Relaxed structures from a DFT study of the reaction O-H* + InMe3 → O-InMe2* + CH4 (first ligand exchange) on hydroxylated bixbyite In2O3(111), with 3.4 bridging OH per nm²

They can include metastable forms and reference structures, such as a clean host or a free molecule. Learned potentials proposed many of the starting structures, and made any amorphous part.

A slab (C2H17In49O78), relaxed in r2SCAN+rVV10 with the first 49 atoms held:
146
Lattice="14.3236 0 0 -7.1618 12.4046 0 0 0 27.5" pbc="T T F"
H 4.276 0.312 6.001
H 11.913 3.546 6
H 5.291 8.563 6
H 0.086 6.326 6.257
H -1.729 9.163 6.256
H 1.632 9.319 6.257
O 4.125 0.157 6.938
O 12.12 3.493 6.937
O 5.232 8.755 6.94
O -0.043 6.332 7.211
O 1.694 9.202 7.21
O -1.659 9.272 7.21
O 3.449 5.996 7.621
O -3.697 6.417 7.621
O 0.241 12.394 7.621
O 8.838 3.029 7.812
O 5.363 3.233 7.812
O 7.277 6.14 7.812
O 10.528 0.131 7.859
O 2.008 3.218 7.858
O 8.942 9.053 7.859
In -1.904 5.331 8.169
In 3.492 8.091 8.17
In -1.595 11.385 8.169
In 3.666 1.933 8.328
In 7.031 1.986 8.265
In 10.812 2.209 8.328
In 9.084 5.096 8.264
In 5.364 5.319 8.264
In 7 8.26 8.328
In -0.003 8.269 8.389
In 1.7 5.216 8.525
In -3.497 8.32 8.525
In 1.79 11.269 8.525
In 0.347 2.245 8.673
In -5.394 10.978 8.673
In 5.04 11.583 8.672
O 1.87 0.644 8.817
O 12.826 1.298 8.816
O 6.782 10.46 8.818
O -0.257 4.351 9.133
O 3.517 10.007 9.134
O -3.268 10.448 9.133
O 5.279 0.783 9.196
O 11.002 4.181 9.196
O 5.197 7.437 9.195
O -1.653 7.294 9.305
O 1.667 7.327 9.305
O -0.021 10.185 9.306
O 7.325 2.225 10.342
O 5.451 4.941 10.329
O 8.723 5.186 10.34
O 10.541 1.832 10.547
O 3.472 2.351 10.524
O 7.452 8.205 10.523
O 1.942 4.887 10.683
O -3.899 8.278 10.695
O 1.955 11.654 10.706
O 0.299 2.03 10.837
O -5.55 11.139 10.834
O 5.263 11.645 10.841
In 12.548 1.351 11.149
In 2.047 0.87 11.172
In 5.387 1.309 11.187
In 10.496 4.033 11.211
In 5.567 7.081 11.214
In 6.894 10.179 11.173
In 0.002 4.147 11.303
In -3.578 10.336 11.315
In 3.58 10.333 11.315
In 7.16 4.117 11.372
In 1.779 6.927 11.449
In 0.264 10.487 11.429
In 8.772 1.185 11.537
In 3.814 4.23 11.462
In 8.905 6.977 11.465
In -2.061 7.389 11.461
O -0.292 6.26 11.768
O 1.849 9.035 11.769
O -1.586 9.542 11.796
O -1.925 3.402 11.92
O 5.196 9.047 11.968
O -3.268 12.392 11.954
O 6.85 0.047 12.088
O 10.837 5.918 12.131
O 3.757 6.438 12.124
O 5.592 3.04 12.385
O 8.887 3.258 12.401
O 6.995 6.017 12.375
O 1.619 0.973 13.309
O 12.674 0.969 13.262
O 7.256 10.459 13.274
O 0.275 3.967 13.469
O 3.311 4.089 13.462
O 9.028 7.466 13.467
O -3.874 10.181 13.475
O 3.55 10.671 13.464
O 9.054 0.738 13.642
O 1.487 6.994 13.795
O -1.86 7.622 13.794
In 2.103 9.085 13.925
In -0.342 6.038 13.953
In -1.782 9.68 13.975
O 0.374 10.265 13.959
In -1.669 3.07 14.083
In -3.744 12.34 14.111
In 7.114 0.09 14.206
In 5.38 9.482 14.159
In 7.139 12.37 14.235
In 3.496 6.079 14.328
In 10.652 6.333 14.331
In 10.955 0.18 14.43
In 1.872 2.937 14.467
In 8.952 2.942 14.493
In 5.184 3.2 14.453
In 7.276 6.293 14.451
In 8.754 9.286 14.453
O -1.995 5.066 14.774
O 3.783 8.166 14.767
O -1.859 11.618 14.784
O 6.999 2.14 14.887
O 8.944 5.038 14.892
O 5.454 5.256 14.892
O 3.653 1.844 15.029
O 10.904 2.297 14.951
O 6.92 8.295 15.042
O 5.551 11.402 15.306
O 0.014 1.966 15.377
O -5.453 11.4 15.399
O 2.163 4.803 15.683
O -4.081 8.128 15.684
H -0.168 1.954 16.325
H 2.356 11.256 16.328
H -5.394 11.52 16.353
O 2.985 11.984 16.376
H 2.295 4.791 16.635
H -4.198 7.994 16.629
H 3.936 8.835 17.28
In 4.859 11.384 17.349
H 12.32 1.658 17.449
H 5.636 8.823 17.729
C 4.682 9.319 17.912
H -0.519 0.918 18.14
C 12.713 0.879 18.107
H 4.411 9.207 18.961
H 12.345 1.068 19.115

A slab (C2H17In49O78), relaxed in r2SCAN+rVV10 with the first 49 atoms held:
146
Lattice="14.3236 0 0 -7.1618 12.4046 0 0 0 27.5" pbc="T T F"
H 4.276 0.312 6.001
H 11.913 3.546 6
H 5.291 8.563 6
H 0.086 6.326 6.257
H -1.729 9.163 6.256
H 1.632 9.319 6.257
O 4.125 0.157 6.938
O 12.12 3.493 6.937
O 5.232 8.755 6.94
O -0.043 6.332 7.211
O 1.694 9.202 7.21
O -1.659 9.272 7.21
O 3.449 5.996 7.622
O -3.696 6.416 7.621
O 0.241 12.394 7.621
O 8.838 3.029 7.812
O 5.363 3.233 7.812
O 7.277 6.14 7.812
O 10.528 0.13 7.859
O 2.008 3.218 7.858
O 8.942 9.052 7.859
In -1.904 5.331 8.169
In 3.492 8.091 8.17
In -1.595 11.385 8.169
In 3.666 1.933 8.328
In 7.031 1.986 8.265
In 10.812 2.209 8.328
In 9.084 5.096 8.264
In 5.364 5.319 8.264
In 7 8.26 8.328
In -0.003 8.269 8.389
In 1.7 5.216 8.525
In -3.497 8.32 8.525
In 1.79 11.269 8.525
In 0.347 2.245 8.673
In -5.394 10.978 8.673
In 5.04 11.583 8.672
O 1.87 0.644 8.817
O 12.826 1.298 8.816
O 6.782 10.46 8.818
O -0.257 4.351 9.133
O 3.517 10.007 9.134
O -3.268 10.448 9.133
O 5.279 0.783 9.196
O 11.002 4.181 9.196
O 5.198 7.437 9.195
O -1.653 7.294 9.305
O 1.667 7.327 9.305
O -0.021 10.185 9.306
O 7.324 2.227 10.34
O 5.449 4.94 10.329
O 8.722 5.187 10.339
O 10.542 1.833 10.547
O 3.473 2.351 10.525
O 7.452 8.205 10.521
O 1.941 4.889 10.685
O -3.901 8.276 10.693
O 1.956 11.652 10.706
O 0.299 2.031 10.838
O -5.55 11.14 10.833
O 5.263 11.647 10.843
In 12.548 1.352 11.149
In 2.047 0.87 11.173
In 5.387 1.309 11.188
In 10.497 4.034 11.209
In 5.566 7.08 11.213
In 6.895 10.179 11.17
In 0.002 4.148 11.305
In -3.579 10.335 11.313
In 3.579 10.331 11.316
In 7.158 4.118 11.367
In 0.267 10.481 11.437
In 8.77 1.183 11.532
In 3.812 4.23 11.463
In 1.78 6.931 11.453
In 8.904 6.978 11.464
In -2.061 7.389 11.459
O -0.292 6.26 11.77
O 1.86 9.033 11.775
O -1.591 9.539 11.787
O -1.927 3.402 11.924
O 5.198 9.046 11.965
O -3.268 12.392 11.953
O 6.853 0.052 12.086
O 10.837 5.918 12.132
O 3.758 6.432 12.125
O 5.596 3.039 12.388
O 8.885 3.26 12.393
O 6.995 6.017 12.374
O 1.62 0.97 13.311
O 12.675 0.975 13.268
O 7.258 10.459 13.271
O 0.273 3.966 13.473
O 3.311 4.085 13.464
O 9.028 7.466 13.465
O -3.875 10.182 13.473
O 3.554 10.673 13.464
O 9.061 0.743 13.638
O 1.486 7.002 13.801
O -1.861 7.621 13.792
In 2.103 9.101 13.945
O 0.364 10.263 13.904
In -0.34 6.04 13.956
In -1.784 9.678 13.966
In -1.674 3.074 14.088
In -3.74 12.338 14.11
In 7.127 0.074 14.205
In 5.382 9.475 14.151
In 7.141 12.367 14.235
In 3.493 6.076 14.327
In 10.653 6.336 14.329
In 10.963 0.178 14.42
In 7.274 6.294 14.449
In 1.872 2.935 14.468
In 8.948 2.951 14.477
In 5.187 3.194 14.454
In 8.754 9.286 14.453
O -1.996 5.068 14.778
O 3.787 8.161 14.757
O -1.854 11.614 14.784
O 7.007 2.13 14.899
O 8.942 5.041 14.891
O 5.454 5.25 14.891
O 3.654 1.841 15.032
O 10.893 2.304 14.967
O 6.921 8.293 15.041
O 5.551 11.386 15.302
O 0.015 1.962 15.381
O -5.453 11.397 15.4
O 2.164 4.801 15.683
O -4.083 8.128 15.684
H -0.151 1.949 16.332
H -5.393 11.512 16.355
O 3.007 11.997 16.364
H 2.291 4.796 16.635
H -4.197 7.998 16.63
H 9.802 0.374 16.79
H 4.079 8.787 17.11
In 4.876 11.353 17.339
H 12.403 1.627 17.528
C 4.626 9.299 17.902
H 5.6 8.821 18.009
H -0.44 0.824 18.136
C 12.79 0.813 18.145
H 4.081 9.22 18.843
H 12.472 0.981 19.174

A slab (C2H17In49O78), relaxed in r2SCAN+rVV10 with the first 49 atoms held:
146
Lattice="14.3236 0 0 -7.1618 12.4046 0 0 0 27.5" pbc="T T F"
H 4.276 0.312 6.001
H 11.913 3.546 6
H 5.291 8.563 6
H 0.086 6.326 6.257
H -1.729 9.163 6.256
H 1.632 9.319 6.257
O 4.125 0.157 6.938
O 12.12 3.493 6.937
O 5.232 8.755 6.94
O -0.043 6.332 7.211
O 1.694 9.202 7.21
O -1.659 9.272 7.21
O 3.449 5.996 7.621
O -3.697 6.417 7.621
O 0.241 12.394 7.621
O 8.838 3.029 7.812
O 5.363 3.233 7.812
O 7.277 6.14 7.812
O 10.528 0.131 7.859
O 2.008 3.218 7.858
O 8.942 9.053 7.859
In -1.904 5.331 8.169
In 3.492 8.091 8.17
In -1.595 11.385 8.169
In 3.666 1.933 8.328
In 7.031 1.986 8.265
In 10.812 2.209 8.328
In 9.084 5.096 8.264
In 5.364 5.319 8.264
In 7 8.26 8.328
In -0.003 8.269 8.389
In 1.7 5.216 8.525
In -3.497 8.32 8.525
In 1.79 11.269 8.525
In 0.347 2.245 8.673
In -5.394 10.978 8.673
In 5.04 11.583 8.672
O 1.87 0.644 8.817
O 12.826 1.298 8.816
O 6.782 10.46 8.818
O -0.257 4.351 9.133
O 3.517 10.007 9.134
O -3.268 10.448 9.133
O 5.279 0.783 9.196
O 11.002 4.181 9.196
O 5.197 7.437 9.195
O -1.653 7.294 9.305
O 1.667 7.327 9.305
O -0.021 10.185 9.306
O 7.309 2.241 10.332
O 5.426 4.952 10.336
O 8.717 5.204 10.326
O 10.555 1.84 10.528
O 3.467 2.337 10.535
O 7.451 8.21 10.522
O 1.952 4.896 10.7
O -3.902 8.276 10.689
O 1.931 11.653 10.673
O -5.553 11.14 10.835
O 5.255 11.65 10.841
O 0.292 2.028 10.852
In 6.892 10.194 11.126
In 2.039 0.868 11.2
In 5.404 1.28 11.209
In 12.539 1.338 11.187
In 10.507 4.04 11.208
In 5.566 7.061 11.204
In 0.002 4.142 11.324
In -3.586 10.332 11.315
In 3.538 10.342 11.278
In 7.158 4.125 11.363
In 8.763 1.199 11.476
In 3.814 4.206 11.481
In 1.801 6.932 11.454
In 8.912 6.98 11.452
In -2.048 7.391 11.462
In 0.248 10.494 11.459
O -0.264 6.262 11.806
O 1.855 9.014 11.774
O -1.617 9.53 11.78
O 5.178 9.045 11.882
O -1.926 3.38 11.958
O -3.278 12.385 11.96
O 6.867 0.054 12.138
O 10.861 5.922 12.125
O 3.77 6.468 12.202
O 5.583 3.047 12.376
O 8.887 3.326 12.376
O 6.994 6.019 12.364
O 12.646 0.926 13.332
O 7.213 10.5 13.256
O 1.601 0.936 13.355
O 3.517 10.65 13.395
O 9.148 0.839 13.473
O 0.27 3.951 13.506
O 3.305 4.076 13.477
O 9.044 7.467 13.45
O -3.895 10.194 13.495
O -1.85 7.621 13.819
O 0.339 10.21 13.814
O 1.536 7.013 13.888
In -0.326 6.038 13.981
In 2.093 9.121 13.96
In 5.386 9.501 13.963
In -1.784 9.691 13.965
In -1.697 3.043 14.126
In -3.708 12.333 14.121
In 7.309 0.021 14.328
In 10.658 6.332 14.329
In 7.078 12.343 14.311
In 3.491 6.056 14.371
In 7.287 6.268 14.428
In 8.735 9.276 14.444
In 10.851 0.126 14.505
In 1.876 2.903 14.468
In 8.974 2.925 14.452
In 5.215 3.167 14.452
O -1.994 5.055 14.783
O -1.809 11.62 14.776
O 7.035 2.138 14.873
O 8.955 5.034 14.881
O 5.442 5.255 14.903
O 6.866 8.279 14.911
O 3.662 1.834 15.041
O 10.897 2.257 15.047
O 3.814 8.315 14.997
O -0.004 1.917 15.43
O 5.264 11.231 15.416
O -5.565 11.351 15.431
O 2.179 4.771 15.718
O -4.146 8.107 15.697
O 1.865 11.981 15.679
H -0.162 1.94 16.38
H -5.532 11.419 16.392
H -4.256 7.982 16.644
H 1.8 11.889 16.632
H 2.331 4.739 16.666
In 4.479 9.626 16.817
H 1.709 9.746 16.994
H 7.12 9.553 17.417
H 6.433 7.95 17.704
C 2.516 9.778 17.725
C 6.274 9.018 17.847
H 2.412 10.68 18.331
H 2.421 8.917 18.39
H 6.194 9.241 18.912
